Relaxed structures from a DFT study of these cases, among others:
- a parallel bilayer of PtS2 on HfS2 in AbC AbC stacking; sites lettered from the bottom, anions in capitals, strained to a common lattice
- a parallel bilayer of PtS2 on HfS2 in AbC BcA stacking; sites lettered from the bottom, anions in capitals, strained to a common lattice
- a parallel bilayer of PtS2 on HfS2 midway between AbC AbC and AbC BcA stacking; sites lettered from the bottom, anions in capitals, strained to a common lattice
- a parallel bilayer of PtS2 on HfS2 in AbC CaB stacking; sites lettered from the bottom, anions in capitals, strained to a common lattice
- a parallel bilayer of PtS2 on HfS2 sliding from AbC AbC to AbC BcA stacking; sites lettered from the bottom, anions in capitals, strained to a common lattice
- a parallel bilayer of PtS2 on HfS2 with its upper layer shifted 1/6 of the cell's long diagonal from AbC CaB stacking; sites lettered from the bottom, anions in capitals, strained to a common lattice
- a parallel bilayer of PtS2 on HfS2 with its upper layer shifted 5/12 of the cell's long diagonal from AbC CaB stacking; sites lettered from the bottom, anions in capitals, strained to a common lattice
- a parallel bilayer of PtS2 on HfS2 with its upper layer shifted 7/12 of the cell's long diagonal from AbC CaB stacking; sites lettered from the bottom, anions in capitals, strained to a common lattice

They can include metastable forms, forms that only their symmetry keeps from distorting, and reference structures, such as a clean host or a free molecule. Many lattices were held, and may come from another functional.

A free-standing sheet (1 Hf, 1 Pt and 4 S atoms), relaxed in r2SCAN+rVV10:
6
Lattice="3.0949 -1.7868 0 3.0949 1.7868 0 0 0 23" pbc="T T F"
S 0 0 6.996
Hf 2.063 0 8.458
S 4.127 0 9.92
S 4.127 0 13.56
Pt 0 0 14.782
S 2.063 0 16.004

A free-standing sheet (1 Hf, 1 Pt and 4 S atoms), relaxed in r2SCAN+rVV10 with the layers' lateral shift held:
6
Lattice="3.0949 -1.7868 0 3.0949 1.7868 0 0 0 23" pbc="T T F"
S 0.001 0 7.134
Hf 2.066 0 8.596
S 4.123 0 10.058
S 5.161 0 13.422
Pt 1.03 0 14.643
S 3.094 0 15.866

A free-standing sheet (1 Hf, 1 Pt and 4 S atoms), relaxed in r2SCAN+rVV10:
6
Lattice="3.0949 -1.7868 0 3.0949 1.7868 0 0 0 23" pbc="T T F"
S 0 0 7.35
Hf 2.063 0 8.812
S 4.127 0 10.275
S 0 0 13.208
Pt 2.063 0 14.425
S 4.127 0 15.65

A free-standing sheet (1 Hf, 1 Pt and 4 S atoms), relaxed in r2SCAN+rVV10 with the layers' lateral shift held:
6
Lattice="3.0949 -1.7868 0 3.0949 1.7868 0 0 0 23" pbc="T T F"
S 6.188 0 7.3
Hf 2.063 0 8.763
S 4.128 0 10.225
S 0.513 0 13.257
Pt 2.581 0 14.475
S 4.643 0 15.699

A free-standing sheet (1 Hf, 1 Pt and 4 S atoms), relaxed in r2SCAN+rVV10 with the layers' lateral shift held:
6
Lattice="3.0949 -1.7868 0 3.0949 1.7868 0 0 0 23" pbc="T T F"
S 6.189 0 7.251
Hf 2.064 0 8.713
S 4.126 0 10.175
S 1.03 0 13.305
Pt 3.096 0 14.526
S 5.158 0 15.749

A free-standing sheet (1 Hf, 1 Pt and 4 S atoms), relaxed in r2SCAN+rVV10 with the layers' lateral shift held:
6
Lattice="3.0949 -1.7868 0 3.0949 1.7868 0 0 0 23" pbc="T T F"
S 0 0 7.252
Hf 2.065 0 8.714
S 4.125 0 10.176
S 1.548 0 13.305
Pt 3.611 0 14.525
S 5.673 0 15.748

A free-standing sheet (1 Hf, 1 Pt and 4 S atoms), relaxed in r2SCAN+rVV10:
6
Lattice="3.0949 -1.7868 0 3.0949 1.7868 0 0 0 23" pbc="T T F"
S 0 0 7.271
Hf 2.063 0 8.733
S 4.127 0 10.195
S 2.063 0 13.286
Pt 4.127 0 14.506
S 0 0 15.729

A free-standing sheet (1 Hf, 1 Pt and 4 S atoms), relaxed in r2SCAN+rVV10 with the layers' lateral shift held:
6
Lattice="3.0949 -1.7868 0 3.0949 1.7868 0 0 0 23" pbc="T T F"
S 0 0 7.124
Hf 2.06 0 8.586
S 4.13 0 10.048
S 3.092 0 13.432
Pt 5.159 0 14.653
S 1.033 0 15.876

A free-standing sheet (1 Hf, 1 Pt and 4 S atoms), relaxed in rev-vdW-DF2:
6
Lattice="3.1002 -1.7899 0 3.1002 1.7899 0 0 0 23" pbc="T T F"
S 0 0 7.027
Hf 2.067 0 8.499
S 4.134 0 9.97
S 4.134 0 13.511
Pt 0 0 14.742
S 2.067 0 15.972

A free-standing sheet (1 Hf, 1 Pt and 4 S atoms), relaxed in rev-vdW-DF2 with the layers' lateral shift held:
6
Lattice="3.1002 -1.7899 0 3.1002 1.7899 0 0 0 23" pbc="T T F"
S 0 0 7.16
Hf 2.07 0 8.631
S 4.13 0 10.103
S 5.17 0 13.379
Pt 1.031 0 14.608
S 3.099 0 15.84

A free-standing sheet (1 Hf, 1 Pt and 4 S atoms), relaxed in rev-vdW-DF2:
6
Lattice="3.1002 -1.7899 0 3.1002 1.7899 0 0 0 23" pbc="T T F"
S 0 0 7.385
Hf 2.067 0 8.856
S 4.134 0 10.331
S 0 0 13.155
Pt 2.067 0 14.38
S 4.134 0 15.614

A free-standing sheet (1 Hf, 1 Pt and 4 S atoms), relaxed in rev-vdW-DF2 with the layers' lateral shift held:
6
Lattice="3.1002 -1.7899 0 3.1002 1.7899 0 0 0 23" pbc="T T F"
S 6.199 0 7.333
Hf 2.067 0 8.805
S 4.135 0 10.278
S 0.514 0 13.206
Pt 2.585 0 14.433
S 4.651 0 15.666

A free-standing sheet (1 Hf, 1 Pt and 4 S atoms), relaxed in rev-vdW-DF2 with the layers' lateral shift held:
6
Lattice="3.1002 -1.7899 0 3.1002 1.7899 0 0 0 23" pbc="T T F"
S 6.199 0 7.275
Hf 2.069 0 8.746
S 4.133 0 10.219
S 1.032 0 13.264
Pt 3.102 0 14.493
S 5.167 0 15.725

A free-standing sheet (1 Hf, 1 Pt and 4 S atoms), relaxed in rev-vdW-DF2 with the layers' lateral shift held:
6
Lattice="3.1002 -1.7899 0 3.1002 1.7899 0 0 0 23" pbc="T T F"
S 6.199 0 7.268
Hf 2.07 0 8.739
S 4.132 0 10.211
S 1.55 0 13.271
Pt 3.617 0 14.5
S 5.683 0 15.732

A free-standing sheet (1 Hf, 1 Pt and 4 S atoms), relaxed in rev-vdW-DF2:
6
Lattice="3.1002 -1.7899 0 3.1002 1.7899 0 0 0 23" pbc="T T F"
S 0 0 7.284
Hf 2.067 0 8.756
S 4.134 0 10.228
S 2.067 0 13.254
Pt 4.134 0 14.484
S 0 0 15.715

A free-standing sheet (1 Hf, 1 Pt and 4 S atoms), relaxed in rev-vdW-DF2 with the layers' lateral shift held:
6
Lattice="3.1002 -1.7899 0 3.1002 1.7899 0 0 0 23" pbc="T T F"
S 0.001 0 7.143
Hf 2.062 0 8.614
S 4.138 0 10.086
S 3.098 0 13.396
Pt 5.168 0 14.626
S 1.035 0 15.857

A free-standing sheet (1 Hf, 1 Pt and 4 S atoms), relaxed in optB86b-vdW:
6
Lattice="3.0971 -1.7881 0 3.0971 1.7881 0 0 0 23" pbc="T T F"
S 0 0 7.024
Hf 2.065 0 8.497
S 4.13 0 9.97
S 4.13 0 13.512
Pt 0 0 14.743
S 2.065 0 15.976

A free-standing sheet (1 Hf, 1 Pt and 4 S atoms), relaxed in optB86b-vdW with the layers' lateral shift held:
6
Lattice="3.0971 -1.7881 0 3.0971 1.7881 0 0 0 23" pbc="T T F"
S 0 0 7.154
Hf 2.068 0 8.627
S 4.126 0 10.1
S 5.165 0 13.382
Pt 1.03 0 14.613
S 3.096 0 15.846

A free-standing sheet (1 Hf, 1 Pt and 4 S atoms), relaxed in optB86b-vdW:
6
Lattice="3.0971 -1.7881 0 3.0971 1.7881 0 0 0 23" pbc="T T F"
S 0 0 7.376
Hf 2.065 0 8.849
S 4.13 0 10.325
S 0 0 13.162
Pt 2.065 0 14.388
S 4.13 0 15.623

A free-standing sheet (1 Hf, 1 Pt and 4 S atoms), relaxed in optB86b-vdW with the layers' lateral shift held:
6
Lattice="3.0971 -1.7881 0 3.0971 1.7881 0 0 0 23" pbc="T T F"
S 6.193 0 7.325
Hf 2.065 0 8.798
S 4.131 0 10.273
S 0.514 0 13.212
Pt 2.583 0 14.44
S 4.647 0 15.674

A free-standing sheet (1 Hf, 1 Pt and 4 S atoms), relaxed in optB86b-vdW with the layers' lateral shift held:
6
Lattice="3.0971 -1.7881 0 3.0971 1.7881 0 0 0 23" pbc="T T F"
S 6.193 0 7.269
Hf 2.067 0 8.741
S 4.129 0 10.215
S 1.031 0 13.268
Pt 3.098 0 14.498
S 5.162 0 15.731

A free-standing sheet (1 Hf, 1 Pt and 4 S atoms), relaxed in optB86b-vdW with the layers' lateral shift held:
6
Lattice="3.0971 -1.7881 0 3.0971 1.7881 0 0 0 23" pbc="T T F"
S 6.193 0 7.262
Hf 2.067 0 8.735
S 4.128 0 10.208
S 1.549 0 13.274
Pt 3.614 0 14.505
S 5.678 0 15.738

A free-standing sheet (1 Hf, 1 Pt and 4 S atoms), relaxed in optB86b-vdW:
6
Lattice="3.0971 -1.7881 0 3.0971 1.7881 0 0 0 23" pbc="T T F"
S 0 0 7.279
Hf 2.065 0 8.752
S 4.13 0 10.225
S 2.065 0 13.257
Pt 4.13 0 14.488
S 0 0 15.721

A free-standing sheet (1 Hf, 1 Pt and 4 S atoms), relaxed in optB86b-vdW with the layers' lateral shift held:
6
Lattice="3.0971 -1.7881 0 3.0971 1.7881 0 0 0 23" pbc="T T F"
S 0.001 0 7.138
Hf 2.06 0 8.611
S 4.133 0 10.084
S 3.095 0 13.398
Pt 5.163 0 14.629
S 1.034 0 15.862

A free-standing sheet (1 Hf, 1 Pt and 4 S atoms), relaxed in LDA:
6
Lattice="3.0658 -1.77 0 3.0658 1.77 0 0 0 23" pbc="T T F"
S 0 0 7.109
Hf 2.044 0 8.563
S 4.088 0 10.019
S 4.088 0 13.485
Pt 0 0 14.688
S 2.044 0 15.891

A free-standing sheet (1 Hf, 1 Pt and 4 S atoms), relaxed in LDA with the layers' lateral shift held:
6
Lattice="3.0658 -1.77 0 3.0658 1.77 0 0 0 23" pbc="T T F"
S 0 0 7.255
Hf 2.047 0 8.71
S 4.085 0 10.166
S 5.112 0 13.339
Pt 1.02 0 14.541
S 3.065 0 15.745

A free-standing sheet (1 Hf, 1 Pt and 4 S atoms), relaxed in LDA:
6
Lattice="3.0658 -1.77 0 3.0658 1.77 0 0 0 23" pbc="T T F"
S 0 0 7.515
Hf 2.044 0 8.969
S 4.088 0 10.432
S 0 0 13.079
Pt 2.044 0 14.277
S 4.088 0 15.484

A free-standing sheet (1 Hf, 1 Pt and 4 S atoms), relaxed in LDA with the layers' lateral shift held:
6
Lattice="3.0658 -1.77 0 3.0658 1.77 0 0 0 23" pbc="T T F"
S 6.129 0 7.455
Hf 2.045 0 8.909
S 4.089 0 10.37
S 0.508 0 13.138
Pt 2.557 0 14.338
S 4.599 0 15.544

A free-standing sheet (1 Hf, 1 Pt and 4 S atoms), relaxed in LDA with the layers' lateral shift held:
6
Lattice="3.0658 -1.77 0 3.0658 1.77 0 0 0 23" pbc="T T F"
S 6.129 0 7.383
Hf 2.047 0 8.837
S 4.087 0 10.295
S 1.02 0 13.21
Pt 3.067 0 14.413
S 5.11 0 15.617

A free-standing sheet (1 Hf, 1 Pt and 4 S atoms), relaxed in LDA with the layers' lateral shift held:
6
Lattice="3.0658 -1.77 0 3.0658 1.77 0 0 0 23" pbc="T T F"
S 6.129 0 7.368
Hf 2.048 0 8.823
S 4.085 0 10.28
S 1.533 0 13.224
Pt 3.577 0 14.428
S 5.62 0 15.632

A free-standing sheet (1 Hf, 1 Pt and 4 S atoms), relaxed in LDA:
6
Lattice="3.0658 -1.77 0 3.0658 1.77 0 0 0 23" pbc="T T F"
S 0 0 7.383
Hf 2.044 0 8.837
S 4.088 0 10.295
S 2.044 0 13.21
Pt 4.088 0 14.414
S 0 0 15.617

A free-standing sheet (1 Hf, 1 Pt and 4 S atoms), relaxed in LDA with the layers' lateral shift held:
6
Lattice="3.0658 -1.77 0 3.0658 1.77 0 0 0 23" pbc="T T F"
S 0.002 0 7.234
Hf 2.039 0 8.689
S 4.091 0 10.145
S 3.064 0 13.359
Pt 5.111 0 14.562
S 1.023 0 15.766

A free-standing sheet (1 Hf, 1 Pt and 4 S atoms), relaxed in r2SCAN+rVV10 with the layers' lateral shift held:
6
Lattice="3.0949 -1.7868 0 3.0949 1.7868 0 0 0 23" pbc="T T F"
S 3.094 1.786 7.199
Hf 2.064 -0.003 8.661
S 4.126 0.004 10.123
S 1.031 0.443 13.358
Pt 3.096 0.448 14.578
S 5.158 0.448 15.801
